Relaxed structures: amorphous Si51Al49 oxynitride with 46% N

A learned potential made each cell by melting and quenching, and DFT then relaxed it at 0 K.

A cell of the glass, with its volume free (Al20N26O31Si20), relaxed in r2SCAN+rVV10:
97
Lattice="10.2073 0 0 0 10.2073 0 0 0 10.2073" pbc="T T T"
Si 3.754 9.245 0.048
O 6.306 3.703 0.131
O 1.163 6.667 0.148
O 0.546 4.061 0.272
O 8.7 2.433 0.545
O 2.309 9.754 0.555
Si 0.855 0.192 0.97
O 5.824 1.299 1.016
O 3.254 4.185 1.023
Si 10.168 2.891 1.308
Al 4.921 3.046 1.283
N 8.474 5.506 1.331
Si 7.1 6.664 1.251
N 4.691 8.991 1.444
Al 7.604 3.706 1.451
N 1.153 1.777 1.599
Al 8.294 9.666 1.642
O 3.179 6.79 1.744
O 7.762 7.996 2.073
Si 2.681 5.319 2.191
N 10.103 9.638 2.152
Al 4.923 0.399 2.294
O 3.912 1.877 2.252
N 5.803 6.424 2.341
Si 4.488 7.553 2.343
O 1.046 5.326 2.428
O 6.117 3.64 2.511
N 9.281 3.523 2.714
Si 9.608 5.24 2.675
Al 2.354 1.869 2.976
N 7.987 0.532 3.121
Al 5.425 4.998 3.467
N 3.571 4.86 3.563
Si 9.507 10.132 3.733
Al 7.979 7.546 3.869
O 4.122 7.999 3.885
N 5.458 0.131 3.976
N 9.131 6.091 4.028
O 2.343 0.485 4.206
Si 6.937 0.82 4.401
N 1.852 2.938 4.396
Al 9.057 2.784 4.453
O 8.991 8.798 4.582
N 9.995 1.219 4.743
O 7.284 2.435 4.811
Si 2.588 4.367 4.842
Si 5.149 8.866 4.824
N 6.063 4.953 5.13
O 1.442 5.469 5.111
N 6.518 7.807 5.076
Si 1.374 1.535 5.193
Si 10.071 5.625 5.377
O 1.393 8.637 5.672
O 9.45 4.088 5.79
Al 2.69 9.753 5.777
O 7.131 0.206 5.923
Al 6.227 3.353 5.986
Si 6.171 6.327 6.084
O 3.331 4.108 6.329
N 4.382 9.306 6.317
Al 7.733 8.727 6.447
O 5.033 1.964 6.497
O 10.054 6.639 6.598
N 2.05 1.137 6.716
Si 0.396 8.169 6.839
O 7.532 6.72 6.966
Al 5.766 0.402 7.174
N 4.845 6.457 7.202
N 9.295 9.093 7.307
Al 3.443 2.444 7.374
Al 8.832 3.793 7.545
N 7.032 3.972 7.51
Si 3.934 5.089 7.675
O 6.476 8.941 7.762
Al 4.811 8.239 7.877
N 9.45 2.194 8.066
O 1.396 8.053 8.148
Al 0.875 1.394 8.232
N 4.482 3.645 8.499
N 2.531 5.444 8.552
Al 7.82 6.408 8.646
N 6.753 1.608 8.706
Si 6.136 3.272 8.724
O 9.064 5.1 8.715
O 2.185 2.494 8.797
Si 2.109 6.964 9.105
Al 9.209 9.056 9.096
N 4.713 10.094 9.129
Si 8.61 1.397 9.318
O 3.555 7.848 9.331
N 0.066 0.339 9.635
O 9.019 7.399 9.587
Al 2.262 3.999 9.702
Si 6.185 0.46 9.83
O 6.607 6.657 9.92
Al 9.862 5.815 10.123
N 7.816 10.05 10.093

A cell of the glass, with its volume free (Al20N26O31Si20), relaxed in r2SCAN+rVV10:
97
Lattice="10.4013 0 0 0 10.4013 0 0 0 10.4013" pbc="T T T"
O 0.868 6.491 0.051
Al 7.441 5.497 0.335
Al 10.041 9.537 0.365
N 6.198 1.317 0.464
O 5.989 4.659 0.46
O 10.164 2.881 0.597
Si 4.614 2.027 0.736
O 3.319 8.093 0.888
Al 2.822 9.859 0.87
Si 4.491 4.938 0.995
Al 9.841 6.305 1.005
O 6.327 9.018 1.121
O 4.093 3.401 1.458
N 1.138 9.912 1.547
Si 5.79 0.056 1.56
N 9.56 8.14 1.552
N 4.095 0.583 1.73
O 8.187 6.004 1.776
Si 9.95 3.31 2.139
O 0.17 4.9 2.282
N 4.39 6.01 2.325
Si 3.348 7.382 2.469
Si 0.452 8.46 2.672
N 8.372 3.297 2.816
N 1.677 7.064 2.778
Al 1.04 0.499 3.21
N 0.128 2.081 3.181
Al 8.265 6.966 3.225
O 5.972 10.351 3.218
Si 0.648 5.932 3.58
N 3.847 8.58 3.567
Al 5.34 5.403 3.743
Al 4.102 0.033 3.776
N 5.819 3.624 3.845
Si 8.954 2.006 3.886
N 0.331 9.477 4.015
Si 7.497 3.97 4.15
N 9.854 6.991 4.061
O 7.2 8.184 4.074
N 7.254 5.675 4.246
O 2.479 0.621 4.294
N 8.253 0.569 4.289
Si 7.123 9.811 4.283
O 3.154 3.498 4.381
Si 4.644 2.876 4.699
N 0.96 5.046 5.001
N 4.763 1.268 5.171
Al 3.643 7.794 5.204
N 4.746 6.273 5.29
Al 6.557 6.946 5.336
Al 10.398 8.293 5.293
N 8.396 2.913 5.355
Si 1.924 3.723 5.43
O 6.659 9.898 5.858
Al 2.136 0.875 6.034
N 1.824 7.538 6.015
Al 7.644 1.123 6.123
N 1.159 2.41 6.064
O 4.771 3.388 6.364
Si 1.31 5.957 6.473
Al 9.816 2.555 6.635
N 4.028 8.971 6.637
O 2.582 4.813 6.73
Al 4.373 5.108 6.723
O 9.465 8.616 6.68
Si 4.979 1.757 6.829
O 9.238 0.887 6.921
O 6.642 7.55 6.951
Al 5.797 9.107 7.249
O 1.459 9.982 7.161
Si 2.503 8.636 7.268
O 3.403 1.357 7.413
N 6.425 1.501 7.599
O 8.047 5.23 7.622
N 0.265 5.969 7.849
Al 9.887 9.853 7.806
O 5.218 5.436 8.118
Al 6.721 6.214 8.096
N 9.682 3.224 8.341
Si 9.389 4.877 8.431
N 2.36 7.634 8.65
O 6.757 9.586 8.748
Si 2.815 1.272 8.986
Si 0.768 7.16 9.023
Al 7.186 0.878 9.244
O 1.291 1.711 9.173
O 10.357 8.634 9.177
O 4.863 7.942 9.251
N 9.209 0.586 9.616
Si 10.126 2.106 9.558
O 3.018 10.204 9.575
O 3.875 2.247 9.698
O 7.194 6.885 9.681
Si 3.539 7.242 9.803
Al 6.373 8.376 9.948
O 9.075 5.215 10.041
O 3.573 5.686 10.258

A cell of the glass, with its volume free (Al20N26O31Si20), relaxed in r2SCAN+rVV10:
97
Lattice="10.3359 0 0 0 10.3359 0 0 0 10.3359" pbc="T T T"
O 5.885 2.997 0.12
Si 5.119 10.068 0.192
O 0.945 0.519 0.385
O 1.541 5.576 0.515
Si 0.398 2.033 0.689
O 3.443 3.706 0.686
Si 1.865 3.951 0.695
O 9.25 5.46 0.66
O 6.171 6.169 0.712
O 0.837 8.023 0.815
O 9.097 1.984 1.005
Si 4.632 2.666 1.039
Al 8.129 0.353 1.123
N 4.266 0.987 1.062
Al 7.881 6.669 1.345
N 4.572 8.806 1.255
Si 0.653 9.589 1.416
Al 0.166 6.355 1.565
Al 5.148 7.106 1.818
N 1.067 3.053 1.945
N 9.413 9.745 1.968
Si 3.744 10.037 2.177
O 7.219 1.235 2.543
N 2.033 9.758 2.48
O 9.207 7.003 2.582
Al 8.531 2.429 2.702
O 4.919 2.966 2.715
N 4.065 5.889 2.657
O 6.739 7.32 2.746
O 1.118 6.37 3.05
O 8.118 4.062 3.133
Al 5.678 1.411 3.357
Si 2.7 6.322 3.509
N 4.529 0.059 3.614
Al 0.745 2.775 3.744
Al 4.318 4.398 3.731
Al 9.279 10.012 3.758
N 9.641 1.551 3.97
Si 1.902 9.069 4.022
Al 10.065 7.027 4.209
O 0.28 8.813 4.246
Si 7.177 7.48 4.317
N 2.933 7.781 4.309
O 2.601 4.957 4.466
Si 8.549 4.485 4.666
N 7.915 8.999 4.664
O 2.119 2.344 4.771
O 8.293 6.189 4.757
N 10.219 4.043 4.898
O 5.714 1.595 5.231
O 5.88 7.294 5.216
O 2.314 10.159 5.167
Al 4.302 0.41 5.331
N 5.005 4.191 5.369
Al 4.233 7.579 5.561
Al 9.291 2.198 5.747
N 7.792 3.352 5.736
Al 1.268 4.999 5.72
N 0.604 6.672 5.841
Si 6.125 3.087 5.943
O 8.987 0.444 6.34
Si 8.006 9.413 6.322
Si 2.007 2.293 6.363
N 4.173 9.212 6.543
O 3.644 6.334 6.7
Si 2.56 9.831 6.785
O 3.087 1.142 6.92
Al 4.149 4.43 7.017
N 2.197 3.865 7.089
Si 0.231 7.699 7.083
N 8.905 8.236 7.147
N 0.455 2 7.153
N 1.138 9.26 7.388
N 6.776 9.932 7.438
O 5.553 3.097 7.513
Al 10.211 0.268 7.704
Si 5.33 9.137 7.867
O 9.999 4.545 8.111
Si 0.781 3.427 8.18
Si 4.096 6.639 8.273
N 5.519 7.524 8.302
O 7.761 1.994 8.588
O 4.471 5.121 8.665
N 0.053 7.133 8.732
Si 7.542 0.411 8.829
Al 6.655 3.327 8.929
O 7.413 4.954 8.851
Si 9.01 8.315 8.907
O 4.531 9.999 8.997
O 2.959 7.401 9.066
N 9.124 10.052 9.109
Al 9.1 5.624 9.21
Al 6.543 6.449 9.352
N 1.083 3.024 9.787
Al 1.505 7.091 9.812
N 8.036 7.401 9.878
N 6.773 0.013 10.3

A cell of the glass, with its volume free (Al20N26O31Si20), relaxed in r2SCAN+rVV10:
97
Lattice="10.1532 0 0 0 10.1532 0 0 0 10.1532" pbc="T T T"
O 0.19 9.739 0.283
Si 7.181 3.074 0.447
Al 1.715 2.163 0.568
N 2.939 3.638 0.594
N 7.616 8.911 0.636
Si 9.849 6.53 0.683
Si 4.069 6.86 0.658
O 6.031 4.558 0.815
O 5.78 6.944 0.78
O 8.141 6.148 0.883
O 3.482 8.315 0.904
N 3.101 0.967 1.06
Al 4.342 2.461 1.086
O 0.66 5.396 1.275
Si 9.217 9.223 1.315
Si 8.998 1.768 1.597
N 0.4 2.399 1.74
Al 2.152 4.845 1.952
Al 7.16 7.588 1.986
N 9.748 7.718 1.978
N 7.801 2.929 2.054
N 3.683 5.984 2.124
Al 5.283 5.051 2.375
N 8.906 0.294 2.521
Si 3.016 0.468 2.668
O 4.958 3.287 2.727
O 6.484 6.166 3.086
Al 3.005 7.393 3.235
O 2.788 9.128 3.181
Si 0.856 2.692 3.328
N 4.512 0.795 3.418
O 1.936 3.902 3.41
O 7.318 8.582 3.477
O 1.943 1.381 3.632
Si 10.144 7.329 3.648
Al 8.021 3.059 3.874
Si 5.074 2.249 4.048
N 1.511 6.672 3.962
Si 8.503 9.596 4.018
O 8.92 6.336 4.187
N 9.738 2.766 4.429
O 4.409 7.721 4.428
O 9.862 8.76 4.383
O 6.66 1.914 4.541
Si 7.379 5.964 4.477
Al 4.369 9.511 4.579
O 7.282 4.378 4.695
Al 2.706 1.542 5.29
N 4.215 2.708 5.41
Al 1.89 5.713 5.49
N 8.162 0.112 5.615
O 3.015 9.989 5.657
N 3.829 5.479 5.773
N 6.553 6.708 5.813
Si 4.83 6.866 5.808
O 5.499 9.984 5.849
Si 6.69 0.898 5.968
Si 0.116 3.044 6.084
O 0.603 4.656 6.14
N 1.49 2.133 6.391
Si 4.451 4.055 6.5
O 8.739 7.852 6.844
O 1.618 6.692 6.988
O 4.263 7.847 7.032
O 5.968 4.293 7.084
Si 8.568 9.446 7.093
Si 7.617 6.719 7.176
O 6.478 1.877 7.265
N 9.082 2.724 7.258
O 8.569 5.397 7.289
Al 3.548 9.586 7.273
Al 7.639 3.797 7.472
Al 0.308 5.713 7.83
Al 2.396 2.099 7.922
O 9.929 10.002 7.851
N 3.714 3.528 8.032
Al 2.884 7.191 8.092
N 7.346 9.641 8.241
N 3.779 0.894 8.329
Al 5.068 2.154 8.351
Al 9.624 1.57 8.569
N 2.437 8.862 8.617
O 1.368 4.587 8.723
N 6.816 6.84 8.699
Al 0.645 8.786 9.002
O 1.131 1.857 9.134
Si 2.899 4.522 9.234
O 7.55 4.206 9.337
N 10.151 7.041 9.255
Si 6.741 8.447 9.308
N 3.586 6.082 9.389
O 5.394 9.363 9.706
Al 6.934 0.512 9.842
Al 3.582 9.737 9.882
Si 6.891 5.7 10.022
N 8.414 1.702 10.081
N 5.801 2.074 10.123
